Relaxed structures from a DFT study of an O vacancy holding one H in amorphous InGaZnO4

They can include metastable forms and reference structures, such as a clean host or a free molecule. Learned potentials proposed many of the starting structures, and made any amorphous part.

A periodic cell (Ga24HIn24O95Zn24, charge +1), relaxed in r2SCAN:
168
Lattice="12.9229 0 0 0 12.9229 0 0 0 12.9229" pbc="T T T"
O 5.556 0.699 0.012
Ga 6.418 4.597 0.219
O 12.251 5.909 0.176
O 11.452 9.261 0.531
In 3.563 0.537 0.65
In 10.682 7.358 0.629
O 1.404 4.215 0.662
O 8.575 8.501 0.858
O 10.901 0.217 1.133
Ga 3.272 4.052 1.147
Ga 7.09 7.285 1.139
O 8.037 0.627 1.245
O 7.723 5.529 1.165
O 3.43 11.04 1.29
Ga 12.855 0.244 1.431
O 5.248 7.822 1.352
O 6.736 10.877 1.425
O 0.219 11.356 1.538
In 9.396 4.4 1.616
O 11.202 3.117 1.702
O 6.257 3.381 1.66
Zn 6.34 1.387 1.774
Ga 2.034 6.907 1.829
O 1.833 0.672 1.862
In 12.676 4.713 1.973
O 3.399 5.722 2.13
Ga 5.11 11.262 2.123
Zn 11.583 10.344 2.167
Ga 9.391 12.863 2.176
O 10.658 6.028 2.34
Zn 1.975 11.604 2.428
O 4.794 0.11 2.451
O 2.548 8.525 2.57
In 7.986 9.675 2.578
O 9.68 11.053 2.743
O 3.384 3.181 2.795
Ga 4.377 8.395 2.85
O 0.575 6.44 2.873
O 7.384 7.629 3.015
O 12.647 0.674 3.359
Ga 6.883 3.578 3.44
O 5.044 10.009 3.445
O 8.767 3.876 3.543
In 1.798 2.051 3.571
In 11.233 2.19 3.732
O 0.155 3.436 3.711
O 9.665 0.788 3.804
O 6.482 1.791 3.828
Zn 3.981 4.843 3.777
O 12.36 9.802 3.902
Zn 1.381 9.291 3.974
O 5.924 4.966 4.143
Zn 11.094 6.61 4.06
Zn 4.85 0.825 4.304
Ga 6.454 6.721 4.323
O 1.766 11.227 4.277
O 4.756 7.46 4.379
In 12.687 11.93 4.63
O 8.003 9.891 4.703
Zn 9.313 11.491 4.734
O 3.027 1.059 4.846
Zn 1.067 6.314 4.772
Zn 8.052 1.227 4.856
Zn 5.858 10.311 5.116
O 2.827 5.486 5.267
O 10.319 7.873 5.326
O 1.712 8.039 5.445
Zn 9.352 4.029 5.499
O 12.211 5.785 5.461
O 4.941 12.11 5.508
Zn 11.46 9.448 5.629
O 11.056 2.879 5.759
Zn 12.772 3.899 5.824
Zn 3.526 7.337 5.814
Ga 8.598 8.466 5.777
O 10.953 11.448 5.773
O 7.947 2.845 5.893
O 7.269 7.19 5.886
O 8.085 12.476 5.907
In 2.767 12.254 5.964
O 1.611 3.085 6.265
O 0.593 12.809 6.4
Ga 2.781 4.419 6.768
Zn 10.986 6.455 6.875
O 5.801 9.793 6.908
Zn 6.255 12.283 6.872
Zn 1.326 9.061 7.025
O 9.629 5.103 7.092
O 2.537 10.528 7.058
O 12.481 9.652 7.23
O 4.453 3.9 7.317
O 6.112 1.262 7.412
Ga 7.627 2.239 7.555
O 4.112 7.692 7.629
O 8.622 8.844 7.577
In 0.966 1.634 7.731
In 6.51 8.052 7.777
Zn 4.13 9.864 7.772
In 12.369 11.633 7.83
In 9.064 12.189 7.76
O 2.868 0.686 7.875
In 10.856 2.522 8.028
O 9.157 1.325 8.105
O 12.712 3.476 8.097
In 4.429 2.017 8.237
O 2.103 5.471 8.166
O 11.314 7.429 8.426
O 7.167 11.791 8.514
O 12.051 0.78 8.581
Zn 5.759 4.655 8.586
Ga 8.693 5.014 8.688
O 6.958 6.173 8.713
O 10.49 11.152 8.738
O 7.435 3.591 8.784
Ga 2.995 6.935 8.879
O 1.538 8.176 9.015
In 10.136 9.1 9.065
Zn 0.711 4.619 9.302
O 0.899 11.668 9.476
O 10.014 3.646 9.601
Ga 12.711 7.667 9.563
O 3.724 10.583 9.596
O 6.049 8.578 9.792
O 4.807 0.643 9.901
Zn 1.768 9.948 9.904
In 2.858 12.645 9.855
O 4.653 3.46 9.962
Ga 6.486 12.594 9.97
O 1.446 1.468 10.169
O 9.201 5.996 10.165
O 3.89 6.451 10.416
O 12.806 6.047 10.461
O 11.918 9.022 10.497
In 12.643 0.301 10.589
In 7.522 7.212 10.588
Ga 5.193 9.937 10.637
O 8.885 8.775 10.671
O 7.365 1.064 10.758
In 8.688 2.615 10.9
O 1.93 4.488 10.955
Ga 3.764 4.686 10.965
In 10.863 5.069 11.122
O 6.212 11.311 11.25
O 10.465 1.253 11.45
In 5.519 2.085 11.42
O 12.325 3.558 11.579
O 6.939 3.601 11.719
O 11.799 11.68 11.687
O 1.324 9.785 11.843
O 2.813 12.284 11.931
In 1.379 2.652 11.957
O 4.117 9.281 11.993
Ga 12.427 9.968 12.014
Ga 0.918 5.659 12.167
H 9.787 6.465 12.334
O 6.425 6.753 12.272
Zn 8.845 9.705 12.259
O 8.89 11.532 12.44
Ga 10.321 12.563 12.355
O 9.749 3.698 12.522
In 4.286 7.239 12.466
Ga 2.85 10.522 12.539
O 3.374 2.503 12.717
Ga 11.283 2.479 12.715
O 4.485 4.906 12.711
O 12.883 1.288 12.774
O 2.124 6.921 12.879
Zn 7.094 12.244 12.881

A periodic cell (Ga24HIn24O95Zn24, charge +1), relaxed in HSE06:
168
Lattice="12.9229 0 0 0 12.9229 0 0 0 12.9229" pbc="T T T"
O 5.554 0.714 0
O 12.285 5.93 0.221
Ga 6.409 4.533 0.263
O 11.454 9.26 0.517
In 3.57 0.544 0.637
In 10.714 7.353 0.626
O 1.397 4.209 0.673
O 8.581 8.5 0.857
O 10.899 0.196 1.137
O 7.705 5.537 1.113
Ga 7.075 7.295 1.105
O 8.031 0.579 1.248
Ga 3.258 4.046 1.157
O 3.423 11.031 1.285
Ga 12.849 0.242 1.427
O 5.222 7.805 1.35
O 6.721 10.849 1.432
O 0.219 11.361 1.52
In 9.382 4.438 1.636
O 11.191 3.136 1.722
O 6.296 3.354 1.7
O 1.835 0.671 1.846
Zn 6.352 1.367 1.781
Ga 2.03 6.895 1.829
In 12.683 4.703 1.979
O 3.38 5.702 2.141
Ga 5.096 11.246 2.118
Zn 11.589 10.345 2.157
Ga 9.396 12.853 2.18
O 10.641 6.055 2.336
O 4.791 0.097 2.431
Zn 1.967 11.611 2.417
O 2.541 8.506 2.573
In 7.989 9.66 2.567
O 9.669 11.046 2.737
O 3.383 3.173 2.798
Ga 4.369 8.381 2.849
O 0.575 6.421 2.882
O 7.361 7.627 2.988
O 12.646 0.658 3.353
O 5.016 10.002 3.441
In 1.806 2.034 3.543
Ga 6.894 3.558 3.488
O 8.762 3.904 3.546
In 11.248 2.178 3.727
O 0.17 3.407 3.696
O 9.67 0.807 3.784
O 6.483 1.77 3.841
Zn 3.979 4.836 3.786
O 12.369 9.808 3.889
Zn 1.387 9.294 3.976
O 5.926 4.959 4.146
Zn 11.123 6.626 4.053
Zn 4.836 0.809 4.29
Ga 6.452 6.717 4.307
O 1.762 11.238 4.273
O 4.755 7.449 4.374
In 12.697 11.931 4.634
O 8.013 9.874 4.682
Zn 9.314 11.466 4.732
O 3.008 1.051 4.839
Zn 1.074 6.32 4.782
Zn 8.069 1.22 4.857
Zn 5.827 10.307 5.111
O 2.826 5.475 5.286
O 10.328 7.878 5.321
O 1.718 8.043 5.447
Zn 9.369 4.009 5.519
O 12.215 5.779 5.462
O 4.933 12.111 5.513
Zn 11.471 9.458 5.617
O 11.063 2.867 5.747
O 10.967 11.452 5.741
Zn 12.767 3.884 5.8
Zn 3.53 7.328 5.817
Ga 8.602 8.457 5.759
O 7.933 2.85 5.875
O 7.273 7.19 5.864
O 8.1 12.469 5.905
In 2.762 12.256 5.961
O 1.59 3.093 6.299
O 0.589 12.809 6.411
Ga 2.764 4.419 6.788
Zn 10.98 6.461 6.875
O 5.795 9.772 6.893
Zn 6.263 12.316 6.856
Zn 1.344 9.073 7.027
O 2.563 10.536 7.042
O 9.638 5.096 7.111
O 12.506 9.68 7.205
O 4.426 3.897 7.348
O 6.11 1.284 7.417
Ga 7.625 2.258 7.544
O 4.087 7.687 7.64
O 8.63 8.826 7.56
In 0.958 1.627 7.731
In 6.533 8.062 7.762
Zn 4.136 9.846 7.784
In 12.374 11.634 7.833
In 9.056 12.21 7.762
O 2.858 0.71 7.894
O 9.167 1.34 8.052
In 10.863 2.513 8.075
O 12.707 3.441 8.143
In 4.43 2.02 8.249
O 2.09 5.469 8.184
O 11.324 7.457 8.415
O 7.17 11.81 8.501
O 12.059 0.767 8.609
Zn 5.753 4.668 8.584
Ga 8.682 5.02 8.69
O 6.955 6.194 8.708
O 10.482 11.145 8.685
O 7.424 3.615 8.754
Ga 2.984 6.929 8.893
O 1.53 8.172 9.03
In 10.133 9.107 9.049
Zn 0.706 4.618 9.323
O 0.913 11.671 9.47
O 9.99 3.628 9.628
Ga 12.702 7.671 9.574
O 3.723 10.591 9.597
O 6.059 8.606 9.759
O 4.809 0.639 9.891
Zn 1.774 9.946 9.911
In 2.867 12.647 9.857
O 4.654 3.453 9.985
Ga 6.491 12.595 9.963
O 1.451 1.457 10.211
O 9.189 5.989 10.168
O 3.882 6.433 10.425
O 12.786 6.051 10.475
O 11.923 9.043 10.487
In 12.685 0.278 10.595
In 7.523 7.237 10.567
O 8.894 8.781 10.646
Ga 5.195 9.939 10.63
O 7.366 1.088 10.704
In 8.694 2.617 10.958
O 1.93 4.485 10.978
Ga 3.766 4.675 10.994
In 10.843 5.066 11.119
O 6.208 11.318 11.237
In 5.537 2.069 11.397
O 10.423 1.286 11.503
O 12.315 3.586 11.608
O 6.942 3.574 11.746
O 11.796 11.697 11.678
O 1.321 9.806 11.846
O 2.833 12.286 11.928
In 1.366 2.655 11.975
O 4.113 9.285 11.977
Ga 12.425 9.98 12.007
Ga 0.915 5.655 12.177
O 6.421 6.861 12.24
H 9.83 6.513 12.291
Zn 8.867 9.689 12.255
O 8.899 11.525 12.397
Ga 10.315 12.574 12.357
In 4.293 7.25 12.454
Ga 2.856 10.527 12.533
O 9.75 3.736 12.551
O 3.35 2.51 12.737
Ga 11.277 2.504 12.736
O 4.513 4.897 12.73
O 12.865 1.304 12.786
O 2.14 6.904 12.882
Zn 7.095 12.208 12.887

A periodic cell (Ga24HIn24O95Zn24, charge +1), relaxed in r2SCAN:
168
Lattice="12.9229 0 0 0 12.9229 0 0 0 12.9229" pbc="T T T"
O 5.557 0.696 -0.001
O 12.145 5.895 0.142
Ga 6.426 4.585 0.214
O 11.191 9.489 0.242
In 3.565 0.525 0.629
O 1.398 4.206 0.661
O 8.415 8.526 0.799
O 10.893 0.094 1.106
Ga 3.292 4.013 1.134
O 7.756 5.55 1.116
H 9.178 8.007 1.107
O 8.035 0.593 1.193
Ga 6.944 7.232 1.155
O 5.155 7.816 1.347
O 3.414 10.996 1.276
Ga 12.829 0.191 1.385
O 6.698 10.856 1.36
In 11.709 7.495 1.516
O 0.207 11.298 1.483
In 9.403 4.361 1.641
Zn 6.354 1.374 1.742
O 11.216 2.957 1.684
O 6.252 3.384 1.657
O 1.818 0.63 1.821
Ga 2.119 6.862 1.817
In 12.696 4.527 2.012
O 3.443 5.665 2.131
Zn 11.507 10.313 2.073
Ga 5.089 11.261 2.082
Ga 9.374 12.833 2.15
O 4.777 0.098 2.431
Zn 1.941 11.565 2.392
O 10.836 5.619 2.557
O 2.537 8.496 2.586
In 7.845 9.709 2.634
O 9.586 11.021 2.734
O 3.371 3.133 2.78
O 0.59 6.39 2.756
Ga 4.361 8.419 2.875
O 7.336 7.621 2.995
O 12.639 0.623 3.322
Ga 6.852 3.565 3.449
O 5.149 10 3.411
In 1.801 1.966 3.544
O 8.714 3.863 3.553
In 11.234 2.13 3.748
O 0.184 3.349 3.75
O 9.641 0.765 3.778
O 6.467 1.769 3.804
Zn 3.95 4.774 3.792
O 12.338 9.858 3.876
Zn 1.345 9.295 3.962
O 5.889 4.96 4.14
Zn 10.93 6.494 4.193
Zn 4.847 0.798 4.287
Ga 6.424 6.71 4.342
O 1.783 11.215 4.252
O 4.75 7.493 4.403
In 12.68 11.908 4.615
Zn 1.019 6.313 4.726
O 7.977 9.87 4.744
Zn 9.298 11.485 4.721
O 3.033 1.035 4.847
Zn 8.045 1.241 4.846
Zn 5.839 10.303 5.148
O 2.794 5.475 5.244
O 10.291 7.837 5.389
O 1.675 8.02 5.413
Zn 9.338 4.016 5.517
O 12.234 5.75 5.507
O 4.936 12.091 5.508
Zn 11.432 9.438 5.582
O 11.043 2.877 5.744
Zn 12.79 3.868 5.844
Zn 3.487 7.321 5.807
Ga 8.576 8.447 5.812
O 10.93 11.447 5.767
O 7.909 2.857 5.889
O 7.263 7.15 5.896
O 8.073 12.489 5.884
In 2.758 12.229 5.958
O 1.64 3.069 6.285
O 0.588 12.789 6.382
Ga 2.789 4.424 6.765
Zn 11.024 6.386 6.933
O 5.79 9.756 6.924
Zn 6.254 12.32 6.856
Zn 1.281 9.036 7.002
O 2.519 10.481 7.016
O 9.651 5.042 7.168
O 12.433 9.622 7.208
O 4.471 3.938 7.327
O 6.113 1.288 7.415
Ga 7.625 2.272 7.567
O 4.121 7.653 7.615
O 8.597 8.822 7.604
In 0.972 1.622 7.716
In 9.066 12.224 7.731
O 2.879 0.671 7.846
In 6.5 8.023 7.802
Zn 4.11 9.837 7.755
In 12.353 11.62 7.806
In 10.845 2.572 8.025
O 9.162 1.357 8.086
O 12.712 3.492 8.081
In 4.415 2.036 8.218
O 2.094 5.465 8.157
O 12.045 0.806 8.542
O 11.283 7.367 8.479
O 7.17 11.803 8.482
Zn 5.795 4.667 8.622
O 10.478 11.175 8.704
O 7.464 3.604 8.823
Ga 8.733 5.038 8.8
O 7.023 6.184 8.786
Ga 2.989 6.923 8.862
O 1.542 8.165 8.979
In 10.157 9.118 9.022
Zn 0.719 4.613 9.301
O 0.911 11.688 9.427
O 10.042 3.681 9.639
Ga 12.719 7.665 9.552
O 3.704 10.574 9.565
O 6.048 8.581 9.808
In 2.873 12.637 9.827
O 4.799 0.659 9.873
Zn 1.739 9.949 9.858
Ga 6.486 12.61 9.932
O 4.666 3.461 9.958
O 1.473 1.491 10.127
O 12.001 9.141 10.335
O 9.195 5.977 10.371
O 3.881 6.436 10.398
In 12.666 0.345 10.529
O 12.835 6.057 10.472
In 7.556 7.301 10.65
Ga 5.178 9.952 10.616
O 7.366 1.082 10.711
O 8.966 8.798 10.672
In 8.689 2.642 10.916
O 1.93 4.469 10.957
Ga 3.76 4.672 10.961
In 10.913 5.087 11.18
O 6.138 11.359 11.215
In 5.531 2.07 11.399
O 10.402 1.314 11.477
O 12.356 3.558 11.601
O 11.766 11.768 11.558
O 6.944 3.588 11.725
O 1.303 9.798 11.808
In 1.387 2.625 11.947
Ga 12.412 10.071 11.895
O 2.805 12.287 11.91
O 4.094 9.283 11.963
Ga 0.887 5.621 12.178
O 6.38 6.767 12.27
Zn 9.394 9.681 12.261
O 8.884 11.496 12.312
Ga 10.276 12.582 12.3
In 4.255 7.246 12.408
O 9.774 3.762 12.549
Ga 2.83 10.524 12.51
O 12.878 1.257 12.737
O 3.368 2.494 12.716
Ga 11.285 2.473 12.714
O 4.485 4.894 12.7
Zn 7.114 12.18 12.818
O 2.098 6.9 12.871

A periodic cell (Ga24HIn24O95Zn24, charge +1), relaxed in HSE06:
168
Lattice="12.9229 0 0 0 12.9229 0 0 0 12.9229" pbc="T T T"
O 12.133 5.908 0.126
O 11.198 9.511 0.22
Ga 6.409 4.53 0.258
In 3.563 0.537 0.616
O 1.369 4.218 0.673
O 8.42 8.527 0.801
O 10.891 0.071 1.109
Ga 3.261 4.011 1.144
O 7.719 5.55 1.101
Ga 6.927 7.242 1.13
H 9.178 8.008 1.11
O 8.017 0.54 1.205
O 5.132 7.797 1.345
O 3.404 10.992 1.267
Ga 12.825 0.192 1.384
O 6.678 10.824 1.38
In 11.687 7.491 1.498
O 0.214 11.309 1.473
Zn 6.355 1.352 1.75
O 11.212 2.955 1.695
O 6.276 3.351 1.69
In 9.384 4.383 1.657
O 1.82 0.638 1.812
Ga 2.108 6.851 1.813
In 12.682 4.525 2.026
O 3.424 5.653 2.132
Zn 11.519 10.315 2.06
Ga 5.069 11.244 2.083
Ga 9.378 12.823 2.152
O 4.772 0.086 2.412
Zn 1.939 11.581 2.387
O 10.836 5.596 2.561
O 2.529 8.478 2.583
In 7.86 9.7 2.627
O 9.578 11.017 2.733
O 3.357 3.137 2.787
O 0.592 6.368 2.764
Ga 4.35 8.404 2.873
O 7.316 7.629 2.973
O 12.637 0.607 3.32
O 5.09 9.999 3.421
In 1.805 1.959 3.527
Ga 6.858 3.544 3.485
O 8.709 3.867 3.551
In 11.245 2.115 3.743
O 0.188 3.323 3.737
O 9.644 0.777 3.762
O 6.466 1.751 3.822
Zn 3.953 4.778 3.793
O 12.353 9.868 3.863
Zn 1.354 9.296 3.959
O 5.896 4.954 4.138
Zn 10.982 6.528 4.171
Zn 4.834 0.781 4.275
Ga 6.426 6.707 4.327
O 1.784 11.222 4.25
O 4.748 7.473 4.391
In 12.695 11.904 4.615
Zn 1.035 6.314 4.733
O 7.98 9.864 4.726
Zn 9.302 11.476 4.723
O 3.015 1.023 4.837
Zn 8.058 1.236 4.849
Zn 5.819 10.303 5.142
O 2.799 5.464 5.262
O 10.296 7.849 5.375
O 1.69 8.022 5.411
Zn 9.354 3.992 5.536
O 12.242 5.751 5.506
O 4.934 12.094 5.518
Zn 11.445 9.45 5.568
O 11.049 2.861 5.734
O 10.948 11.453 5.736
Zn 12.779 3.858 5.831
Zn 3.499 7.311 5.811
Ga 8.578 8.446 5.795
O 7.901 2.859 5.882
O 7.267 7.154 5.875
O 8.091 12.486 5.892
In 2.757 12.23 5.956
O 1.624 3.075 6.308
O 0.59 12.788 6.387
Ga 2.778 4.421 6.781
Zn 6.265 12.354 6.847
Zn 11.011 6.394 6.923
O 5.791 9.731 6.908
Zn 1.31 9.05 6.997
O 2.553 10.491 7.009
O 9.659 5.039 7.183
O 12.471 9.657 7.173
O 6.116 1.309 7.428
O 4.451 3.932 7.358
Ga 7.629 2.289 7.567
O 4.107 7.646 7.627
O 8.607 8.808 7.587
In 0.969 1.615 7.709
In 9.056 12.242 7.744
In 6.527 8.031 7.794
Zn 4.125 9.821 7.768
In 12.359 11.624 7.802
O 2.875 0.696 7.862
O 9.175 1.37 8.051
In 10.856 2.561 8.07
O 12.709 3.463 8.107
In 4.42 2.038 8.233
O 2.09 5.46 8.171
O 11.301 7.407 8.448
O 7.171 11.82 8.479
O 12.061 0.795 8.565
Zn 5.795 4.677 8.625
O 10.475 11.163 8.65
O 7.46 3.626 8.805
Ga 8.737 5.038 8.808
O 7.028 6.202 8.785
Ga 2.982 6.916 8.874
O 1.541 8.163 8.986
In 10.154 9.12 9.009
Zn 0.714 4.612 9.311
O 0.93 11.691 9.415
Ga 12.715 7.67 9.55
O 3.715 10.584 9.569
O 10.025 3.667 9.664
O 6.065 8.605 9.785
In 2.887 12.64 9.827
O 4.804 0.655 9.867
Zn 1.753 9.949 9.858
Ga 6.493 12.612 9.935
O 4.667 3.456 9.984
O 1.485 1.485 10.16
O 12.003 9.151 10.322
O 9.205 5.981 10.367
O 3.87 6.421 10.411
In 12.719 0.321 10.529
O 12.82 6.06 10.466
In 7.561 7.314 10.634
Ga 5.185 9.953 10.616
O 7.369 1.109 10.665
O 8.979 8.792 10.655
In 8.693 2.65 10.964
O 1.925 4.47 10.979
Ga 3.757 4.662 10.99
In 10.904 5.091 11.199
O 6.143 11.362 11.212
In 5.555 2.061 11.377
O 10.354 1.339 11.535
O 11.762 11.786 11.534
O 12.341 3.564 11.612
O 6.948 3.573 11.753
O 1.3 9.823 11.801
Ga 12.408 10.084 11.876
O 2.822 12.291 11.905
In 1.365 2.634 11.961
O 4.088 9.286 11.95
Ga 0.875 5.624 12.182
O 6.379 6.855 12.246
Zn 9.399 9.677 12.25
O 8.891 11.496 12.282
Ga 10.278 12.586 12.301
In 4.257 7.255 12.4
Ga 2.832 10.531 12.503
O 9.773 3.795 12.579
O 12.864 1.263 12.742
O 3.325 2.509 12.743
Ga 11.278 2.486 12.732
O 4.505 4.886 12.718
Zn 7.117 12.139 12.835
O 5.543 0.718 12.909
O 2.101 6.889 12.871
